Relaxed structures from a DFT study of the (30-32) twin boundary in WC-type WC

They can include metastable forms and reference structures, such as a clean host or a free molecule. Learned potentials proposed many of the starting structures, and made any amorphous part.

One form of the boundary (34 C and 34 W atoms), relaxed in r2SCAN:
68
Lattice="2.9127 0 0 0 9.8905 0 0 0 24.857" pbc="T T T"
W 2.184 5.949 0.012
C 0.728 7.595 0.002
C 2.184 1.42 0.704
W 0.728 9.662 0.703
W 2.184 3.501 1.437
C 0.728 5.16 1.455
W 0.728 7.251 2.181
C 2.184 8.873 2.181
W 2.184 1.038 2.857
C 0.728 2.708 2.868
W 0.728 4.794 3.601
C 2.184 6.492 3.62
C 0.728 0.24 4.262
W 2.184 8.568 4.403
W 0.728 2.231 5.003
C 2.184 3.973 5
W 2.184 6.122 5.689
C 0.728 7.749 6.018
C 2.184 2.368 6.687
W 0.728 4.046 6.806
C 0.728 8.717 7.145
W 2.184 0.394 7.314
W 0.728 6.535 8.105
C 2.184 4.903 8.156
C 0.728 1.115 8.787
W 2.184 2.787 8.854
C 2.184 7.329 9.514
W 0.728 8.964 9.473
C 0.728 3.581 10.284
W 2.184 5.244 10.282
C 2.184 9.742 10.947
W 0.728 1.496 10.977
C 0.728 6.035 11.709
W 2.184 7.686 11.687
C 2.184 2.295 12.43
W 0.728 3.941 12.441
W 2.184 0.229 13.132
C 0.728 8.47 13.132
C 2.184 4.731 13.883
W 0.728 6.389 13.866
C 0.728 1.017 14.609
W 2.184 2.64 14.61
C 2.184 7.182 15.297
W 0.728 8.852 15.285
C 0.728 3.398 16.049
W 2.184 5.096 16.03
C 2.184 9.65 16.691
W 0.728 1.323 16.832
C 0.728 5.917 17.428
W 2.184 7.659 17.431
W 0.728 3.768 18.117
C 2.184 2.141 18.446
C 0.728 7.523 19.116
W 2.184 5.845 19.234
C 2.184 1.174 19.574
W 0.728 9.496 19.742
W 2.184 3.356 20.534
C 0.728 4.987 20.585
C 2.184 8.775 21.215
W 0.728 7.104 21.283
W 2.184 0.927 21.901
C 0.728 2.561 21.942
W 0.728 4.646 22.71
C 2.184 6.309 22.712
C 0.728 0.148 23.376
W 2.184 8.395 23.406
W 0.728 2.204 24.116
C 2.184 3.855 24.138

One form of the boundary (66 C and 66 W atoms), relaxed in r2SCAN:
132
Lattice="5.8253 0 0 0 9.8905 0 0 0 24.4291" pbc="T T T"
C 2.177 1.354 0.536
C 5.096 1.353 0.536
W 0.726 9.597 0.533
W 3.636 9.598 0.539
W 2.176 3.436 1.26
W 5.097 3.438 1.258
C 0.723 5.097 1.276
C 3.637 5.092 1.268
W 0.725 7.182 2.003
W 3.636 7.181 2.007
C 2.176 8.816 2.01
C 5.098 8.811 2.012
W 2.166 0.981 2.701
W 5.113 0.977 2.695
C 0.729 2.64 2.714
C 3.635 2.636 2.658
W 0.716 4.725 3.444
W 3.638 4.712 3.4
C 2.176 6.423 3.44
C 5.097 6.418 3.435
C 3.645 0.159 4.128
C 0.722 0.224 4.179
W 2.186 8.488 4.23
W 5.099 8.48 4.209
W 3.644 2.171 4.745
C 5.063 3.864 4.812
C 2.184 3.952 4.76
W 0.704 2.269 4.898
W 2.166 6.001 5.545
W 5.14 5.993 5.543
C 3.662 7.648 5.744
C 0.723 7.711 5.784
C 2.283 2.35 6.351
W 3.645 4.049 6.493
C 0.695 8.746 6.839
C 3.662 8.74 6.783
W 2.188 0.409 6.913
W 5.1 0.459 6.88
C 2.205 5.001 7.734
C 5.097 4.975 7.719
W 0.735 6.554 7.762
W 3.651 6.575 7.799
C 0.716 1.19 8.376
C 3.667 1.172 8.384
W 2.171 2.847 8.438
W 5.113 2.843 8.461
W 0.729 9.021 9.101
W 3.647 9.031 9.101
C 2.188 7.398 9.166
C 5.106 7.397 9.167
C 0.735 3.646 9.878
C 3.647 3.629 9.876
W 2.186 5.302 9.888
W 5.109 5.3 9.881
W 0.733 1.562 10.589
W 3.642 1.565 10.573
C 2.185 9.805 10.564
C 5.1 9.808 10.565
C 0.734 6.095 11.32
C 3.648 6.093 11.318
W 2.189 7.747 11.312
W 5.103 7.747 11.31
C 2.189 2.358 12.04
C 5.102 2.362 12.037
W 0.733 4.002 12.048
W 3.646 4.004 12.043
W 5.099 0.294 12.748
W 2.189 0.293 12.753
C 0.73 8.538 12.751
C 3.648 8.537 12.751
C 2.188 4.798 13.482
C 5.102 4.794 13.491
W 0.728 6.453 13.472
W 3.649 6.455 13.474
C 0.728 1.08 14.226
C 3.649 1.074 14.224
W 2.189 2.709 14.222
W 5.1 2.708 14.218
C 2.19 7.254 14.872
C 5.096 7.251 14.929
W 0.712 8.913 14.909
W 3.66 8.91 14.915
C 0.729 3.472 15.649
W 2.188 5.178 15.614
C 3.649 3.467 15.654
W 5.109 5.165 15.658
C 2.181 9.731 16.342
W 0.726 1.41 16.423
W 3.639 1.402 16.444
C 5.104 9.666 16.393
C 3.642 5.938 16.975
C 0.762 6.027 17.027
W 2.182 7.719 16.959
W 5.121 7.622 17.113
W 0.686 3.898 17.757
W 3.66 3.89 17.759
C 2.164 2.242 17.958
C 5.102 2.18 17.999
C 3.543 7.541 18.566
W 2.18 5.842 18.707
C 2.164 1.15 18.998
C 5.131 1.144 19.054
W 0.725 9.431 19.094
W 3.638 9.481 19.128
C 0.729 4.915 19.933
C 3.62 4.889 19.948
W 2.174 3.315 20.014
W 5.09 3.336 19.977
C 2.158 8.719 20.598
C 5.109 8.701 20.59
W 0.712 7.047 20.676
W 3.654 7.044 20.653
W 2.178 0.859 21.315
W 5.097 0.87 21.316
C 0.72 2.493 21.381
C 3.637 2.493 21.38
W 0.717 4.59 22.096
W 3.639 4.588 22.103
C 5.09 6.245 22.093
C 2.179 6.261 22.09
C 0.725 0.082 22.779
C 3.64 0.085 22.779
W 2.183 8.325 22.788
W 5.092 8.329 22.803
W 0.723 2.143 23.524
W 3.637 2.143 23.526
C 2.177 3.797 23.532
C 5.091 3.796 23.535
W 2.18 5.886 24.257
W 5.093 5.888 24.262
C 0.723 7.529 24.251
C 3.636 7.532 24.255

One form of the boundary (34 C and 34 W atoms), relaxed in r2SCAN:
68
Lattice="2.9127 0 0 0 9.8905 0 0 0 25.1489" pbc="T T T"
C 0 9.378 0.025
W 0 1.577 0.775
C 1.456 3.212 0.767
W 1.456 5.283 1.437
C 0 6.934 1.42
C 1.456 0.793 2.24
W 0 9.028 2.171
C 0 4.479 2.917
W 1.456 2.861 2.972
W 0 6.564 3.565
C 1.456 8.252 3.552
W 1.456 0.39 4.386
C 0 2.087 4.545
C 1.456 5.766 4.907
W 0 4.228 5.077
W 1.456 7.745 5.677
C 0 9.411 5.797
W 1.456 2.248 6.665
C 0 0.634 6.769
C 1.456 6.84 7.645
W 0 8.389 7.763
C 0 3.076 8.106
W 1.456 4.734 8.17
W 0 1.016 8.947
C 1.456 9.289 9.083
C 0 5.478 9.658
W 1.456 7.144 9.751
C 1.456 1.805 10.391
W 0 3.451 10.368
C 0 7.963 11.194
W 1.456 9.61 11.18
C 1.456 4.229 11.834
W 0 5.875 11.875
C 0 0.512 12.6
W 1.456 2.164 12.566
C 1.456 6.678 13.342
W 0 8.313 13.349
C 0 2.956 13.995
W 1.456 4.608 14.012
W 0 0.862 14.746
C 1.456 9.097 14.815
C 0 5.412 15.491
W 1.456 7.029 15.547
C 1.456 1.639 16.126
W 0 3.326 16.139
W 1.456 9.5 16.96
C 0 7.804 17.119
C 1.456 4.124 17.481
W 0 5.662 17.651
W 1.456 2.146 18.252
C 0 0.48 18.371
W 1.456 7.642 19.239
C 0 9.256 19.343
C 1.456 3.05 20.219
W 0 1.502 20.337
W 1.456 5.156 20.745
C 0 6.814 20.68
W 0 8.875 21.522
C 1.456 0.601 21.658
C 0 4.413 22.232
W 1.456 2.747 22.326
W 0 6.44 22.942
C 1.456 8.085 22.965
W 1.456 0.28 23.754
C 0 1.928 23.768
W 0 4.016 24.45
C 1.456 5.661 24.409
W 1.456 7.726 25.141

One form of the boundary (34 C and 34 W atoms), relaxed in r2SCAN:
68
Lattice="2.9127 0 0 0 9.8905 0 0 0 25.5768" pbc="T T T"
W 0 6.728 0.025
C 1.456 8.368 0.003
W 1.456 0.542 0.705
C 0 2.211 0.712
W 0 4.3 1.47
C 1.456 5.94 1.492
W 1.456 8 2.197
C 0 9.638 2.155
W 0 1.83 2.847
C 1.456 3.542 2.887
W 1.456 5.557 3.737
C 0 7.22 3.671
C 1.456 1.066 4.159
W 0 9.343 4.33
W 1.456 3.018 5.004
C 0 4.757 5.217
C 1.456 8.591 5.651
W 0 6.975 5.89
C 1.456 1.743 6.993
W 0 3.285 7.145
W 1.456 9.396 7.624
C 0 7.805 7.843
C 1.456 4.192 8.506
W 0 5.764 8.504
C 0 0.341 9.101
W 1.456 2.001 9.154
C 1.456 6.521 9.934
W 0 8.193 9.89
C 0 2.804 10.63
W 1.456 4.445 10.655
W 0 0.734 11.334
C 1.456 8.984 11.33
C 0 5.241 12.094
W 1.456 6.894 12.076
C 1.456 1.523 12.792
W 0 3.163 12.814
C 0 7.68 13.5
W 1.456 9.348 13.494
C 1.456 3.951 14.28
W 0 5.59 14.259
C 0 0.252 14.944
W 1.456 1.891 14.985
W 0 8.06 15.636
C 1.456 6.348 15.675
C 0 2.671 16.459
W 1.456 4.334 16.525
C 1.456 8.825 16.947
W 0 0.547 17.118
W 1.456 6.872 17.793
C 0 5.134 18.006
C 1.456 1.3 18.439
W 0 2.916 18.679
C 1.456 8.148 19.781
W 0 6.606 19.933
W 1.456 0.494 20.413
C 0 2.085 20.631
W 0 4.126 21.293
C 1.456 5.699 21.294
W 1.456 7.889 21.943
C 0 9.549 21.889
W 0 1.698 22.679
C 1.456 3.369 22.722
W 1.456 5.446 23.444
C 0 7.087 23.419
C 1.456 0.906 24.118
W 0 9.157 24.122
W 1.456 2.997 24.865
C 0 4.65 24.883

The cleaved cell (34 C and 34 W atoms, net moment 0.8 μB), relaxed in r2SCAN:
68
Lattice="2.9127 0 0 0 9.8905 0 0 0 37.857" pbc="T T F"
C 2.188 2.426 7.044
W 0.731 3.886 7.037
W 2.188 0.316 7.738
C 0.731 8.708 7.736
C 2.188 4.915 8.342
W 0.731 6.567 8.375
C 0.731 1.137 9.168
W 2.188 2.797 9.157
C 2.188 7.298 9.826
W 0.731 8.979 9.853
C 0.731 3.612 10.577
W 2.188 5.258 10.552
W 0.731 1.519 11.318
C 2.188 9.77 11.303
C 0.731 6.039 12.01
W 2.188 7.684 12.015
W 0.731 3.964 12.748
C 2.188 2.32 12.756
W 2.188 0.243 13.463
C 0.731 8.479 13.459
C 2.188 4.744 14.194
W 0.731 6.402 14.182
C 0.731 1.034 14.935
W 2.188 2.658 14.931
C 2.188 7.195 15.616
W 0.731 8.865 15.609
W 2.188 5.112 16.346
C 0.731 3.415 16.367
C 2.188 9.664 17.013
W 0.731 1.338 17.155
C 0.731 5.93 17.746
W 2.188 7.674 17.752
W 0.731 3.784 18.436
C 2.188 2.155 18.767
C 0.731 7.533 19.436
W 2.188 5.857 19.552
C 2.188 1.184 19.892
W 0.731 9.507 20.06
W 2.188 3.361 20.85
C 0.731 4.994 20.898
C 2.188 8.785 21.534
W 0.731 7.113 21.6
W 2.188 0.935 22.222
C 0.731 2.568 22.26
W 0.731 4.653 23.024
C 2.188 6.317 23.026
C 0.731 0.156 23.7
W 2.188 8.404 23.726
W 0.731 2.211 24.437
C 2.188 3.861 24.449
W 2.188 5.955 25.178
C 0.731 7.606 25.175
C 2.188 1.428 25.887
W 0.731 9.673 25.89
W 2.188 3.504 26.606
C 0.731 5.156 26.603
W 0.731 7.248 27.349
C 2.188 8.886 27.367
W 2.188 1.054 28.059
C 0.731 2.708 28.071
W 0.731 4.778 28.749
C 2.188 6.436 28.768
C 0.731 0.333 29.527
W 2.188 8.553 29.554
W 0.731 2.394 30.131
C 2.188 3.983 30.219
W 2.188 6.075 30.82
C 0.731 7.5 30.775
